Relaxed structures: P42/mnm IrO2(100) on Pnnm InS(010)

5 cells of IrO2(100) on 4 of InS(010), with [010] along [100]; the film is strained by +0.4% and +0.1% in the plane and −0.4% along its normal. The learned potential PET-MAD placed the film on the substrate, for up to three pairs of terminations. DFT then relaxed up to 6 Å on each side of the interface, with the rest of the substrate held and the rest of the film rigid, and the same atoms of each slab alone.

The interface (40 In, 30 Ir, 60 O and 40 S atoms), relaxed in r2SCAN+rVV10:
170
Lattice="0 4.4877 0 -15.8176 0 0 0 0 53.76" pbc="T T F"
S -13.856 1.84 7.118
S -9.901 1.84 7.118
S -5.947 1.84 7.118
S -1.993 1.84 7.118
In -11.882 0.785 8.102
In -7.928 0.785 8.102
In -3.974 0.785 8.102
In -0.019 0.785 8.102
In -11.862 3.924 10.53
In -7.908 3.924 10.53
In -3.953 3.924 10.53
In 0.001 3.924 10.53
S -13.84 2.329 10.865
S -9.886 2.329 10.865
S -5.932 2.329 10.865
S -1.977 2.329 10.865
S -11.863 0.085 12.962
S -7.909 0.085 12.962
S -3.954 0.085 12.962
S 0 0.085 12.962
In -13.84 1.684 13.323
In -9.886 1.684 13.323
In -5.932 1.684 13.323
In -1.977 1.684 13.323
In -13.84 2.804 15.873
In -9.886 2.804 15.873
In -5.932 2.804 15.873
In -1.977 2.804 15.873
S -11.863 4.403 16.233
S -7.909 4.403 16.233
S -3.954 4.403 16.233
S 0 4.403 16.233
S -13.84 2.159 18.312
S -9.886 2.159 18.312
S -5.932 2.159 18.312
S -1.977 2.159 18.312
In -11.863 0.56 18.672
In -7.909 0.56 18.672
In -3.954 0.56 18.672
In 0 0.56 18.672
In -11.863 3.928 21.223
In -7.909 3.928 21.223
In -3.954 3.928 21.223
In 0 3.928 21.223
S -13.84 2.328 21.583
S -9.886 2.328 21.583
S -5.932 2.328 21.583
S -1.977 2.328 21.583
S -11.863 0.085 23.662
S -7.909 0.085 23.662
S -3.954 0.085 23.662
S 0 0.085 23.662
In -13.84 1.684 24.022
In -9.886 1.684 24.022
In -5.932 1.684 24.022
In -1.977 1.684 24.022
In -13.84 2.804 26.573
In -9.886 2.804 26.573
In -5.932 2.804 26.573
In -1.977 2.804 26.573
S -11.863 4.403 26.933
S -7.909 4.403 26.933
S -3.954 4.403 26.933
S 0 4.403 26.933
S -13.918 2.09 29.037
S -1.901 2.09 29.037
S -9.874 2.22 29.008
S -5.944 2.22 29.008
In -7.909 0.628 29.308
In -11.869 0.653 29.324
In -3.95 0.652 29.324
In 0 0.248 29.587
In -11.521 4.026 31.801
In -7.912 3.99 31.781
In -4.302 4.026 31.801
S -9.678 2.32 32.275
S -6.146 2.32 32.275
S -13.197 2.322 32.36
S -2.627 2.322 32.361
In -0.001 3.448 32.486
O -11.161 0.345 33.69
O -4.663 0.345 33.69
O -14.378 0.36 33.744
O -7.912 0.374 33.669
O -1.447 0.36 33.745
Ir -9.532 1.348 34.369
Ir -6.293 1.349 34.369
Ir -12.737 1.355 34.38
Ir -3.087 1.355 34.38
Ir -0.004 1.411 34.507
O -7.912 2.265 35.148
O -11.123 2.267 35.161
O -4.702 2.267 35.161
O -14.243 2.281 35.258
O -1.581 2.281 35.258
O -9.496 4.479 35.841
O -6.328 4.479 35.841
O -12.654 0.008 35.889
O -3.17 0.008 35.89
O -0.003 4.438 35.904
Ir -11.075 3.56 36.622
Ir -7.912 3.557 36.606
Ir -4.749 3.56 36.622
Ir -14.228 3.576 36.682
Ir -1.596 3.576 36.682
O -9.49 2.666 37.449
O -6.334 2.667 37.449
O -12.642 2.687 37.491
O -3.182 2.688 37.491
O -0.003 2.691 37.512
O -11.066 0.429 38.04
O -7.913 0.425 38.03
O -4.759 0.429 38.04
O -14.237 0.454 38.064
O -1.588 0.454 38.064
Ir -12.65 1.314 38.883
Ir -9.491 1.31 38.869
Ir -6.334 1.31 38.869
Ir -3.175 1.314 38.883
Ir -0.004 1.317 38.893
O -14.239 2.172 39.734
O -11.076 2.172 39.734
O -7.912 2.172 39.734
O -4.749 2.172 39.734
O -1.585 2.172 39.734
O -12.658 4.416 40.252
O -9.494 4.416 40.252
O -6.331 4.416 40.252
O -3.167 4.416 40.252
O -0.004 4.416 40.252
Ir -14.24 3.561 41.106
Ir -11.076 3.561 41.106
Ir -7.912 3.561 41.106
Ir -4.749 3.561 41.106
Ir -1.585 3.561 41.106
O -12.659 2.706 41.974
O -9.495 2.706 41.974
O -6.332 2.706 41.974
O -3.168 2.706 41.974
O -0.005 2.706 41.974
O -14.24 0.462 42.482
O -11.077 0.462 42.482
O -7.913 0.462 42.482
O -4.75 0.462 42.482
O -1.586 0.462 42.482
Ir -12.658 1.325 43.353
Ir -9.494 1.325 43.353
Ir -6.331 1.325 43.353
Ir -3.167 1.325 43.353
Ir -0.004 1.325 43.353
O -14.24 2.195 44.207
O -11.077 2.195 44.207
O -7.913 2.195 44.207
O -4.75 2.195 44.207
O -1.586 2.195 44.207
O -12.662 4.446 44.736
O -9.498 4.446 44.736
O -6.335 4.446 44.736
O -3.171 4.446 44.736
O -0.008 4.446 44.736
Ir -14.244 3.525 45.583
Ir -11.08 3.525 45.583
Ir -7.917 3.525 45.583
Ir -4.753 3.525 45.583
Ir -1.59 3.525 45.583
O -12.66 2.989 46.586
O -9.497 2.989 46.586
O -6.333 2.989 46.586
O -3.17 2.989 46.586
O -0.006 2.989 46.586

The strained slab of P42/mnm IrO2(100) alone (30 Ir and 60 O atoms), relaxed in r2SCAN+rVV10:
90
Lattice="0 4.4877 0 -15.8176 0 0 0 0 26.88" pbc="T T F"
O -14.242 0.587 6.948
O -11.078 0.587 6.948
O -7.915 0.586 6.948
O -4.751 0.587 6.947
O -1.588 0.587 6.948
Ir -12.66 1.277 7.865
Ir -9.496 1.277 7.865
Ir -6.333 1.277 7.865
Ir -3.17 1.277 7.865
Ir -0.006 1.277 7.865
O -14.242 2.212 8.678
O -11.078 2.212 8.678
O -7.914 2.212 8.678
O -4.751 2.212 8.678
O -1.588 2.212 8.678
O -12.66 4.461 9.279
O -9.496 4.461 9.279
O -6.333 4.461 9.279
O -3.169 4.461 9.279
O -0.006 4.461 9.279
Ir -14.242 3.551 10.087
Ir -11.078 3.551 10.087
Ir -7.915 3.551 10.087
Ir -4.751 3.551 10.087
Ir -1.587 3.551 10.087
O -12.66 2.684 10.94
O -9.496 2.684 10.94
O -6.333 2.684 10.94
O -3.169 2.684 10.94
O -0.006 2.684 10.94
O -14.241 0.449 11.481
O -11.078 0.449 11.481
O -7.914 0.449 11.481
O -4.751 0.449 11.481
O -1.587 0.449 11.481
Ir -12.66 1.308 12.331
Ir -9.496 1.308 12.331
Ir -6.333 1.308 12.331
Ir -3.169 1.308 12.331
Ir -0.006 1.308 12.331
O -14.241 2.166 13.183
O -11.078 2.166 13.183
O -7.914 2.166 13.183
O -4.751 2.166 13.183
O -1.587 2.166 13.183
O -12.66 4.41 13.701
O -9.496 4.41 13.701
O -6.333 4.41 13.701
O -3.169 4.41 13.701
O -0.006 4.41 13.701
Ir -14.241 3.555 14.556
Ir -11.078 3.555 14.556
Ir -7.914 3.555 14.556
Ir -4.751 3.555 14.556
Ir -1.587 3.555 14.556
O -12.661 2.7 15.424
O -9.497 2.7 15.424
O -6.334 2.7 15.424
O -3.17 2.7 15.424
O -0.007 2.7 15.424
O -14.242 0.456 15.932
O -11.079 0.456 15.932
O -7.915 0.456 15.932
O -4.751 0.456 15.932
O -1.588 0.456 15.932
Ir -12.66 1.319 16.802
Ir -9.496 1.319 16.802
Ir -6.332 1.319 16.802
Ir -3.169 1.319 16.802
Ir -0.005 1.319 16.802
O -14.242 2.188 17.657
O -11.079 2.188 17.657
O -7.915 2.188 17.657
O -4.752 2.188 17.657
O -1.588 2.188 17.657
O -12.664 4.44 18.185
O -9.5 4.44 18.185
O -6.337 4.44 18.185
O -3.173 4.44 18.185
O -0.009 4.44 18.185
Ir -14.246 3.519 19.033
Ir -11.082 3.519 19.033
Ir -7.918 3.519 19.033
Ir -4.755 3.519 19.033
Ir -1.591 3.519 19.033
O -12.662 2.983 20.035
O -9.498 2.983 20.035
O -6.335 2.983 20.035
O -3.171 2.983 20.035
O -0.008 2.983 20.035
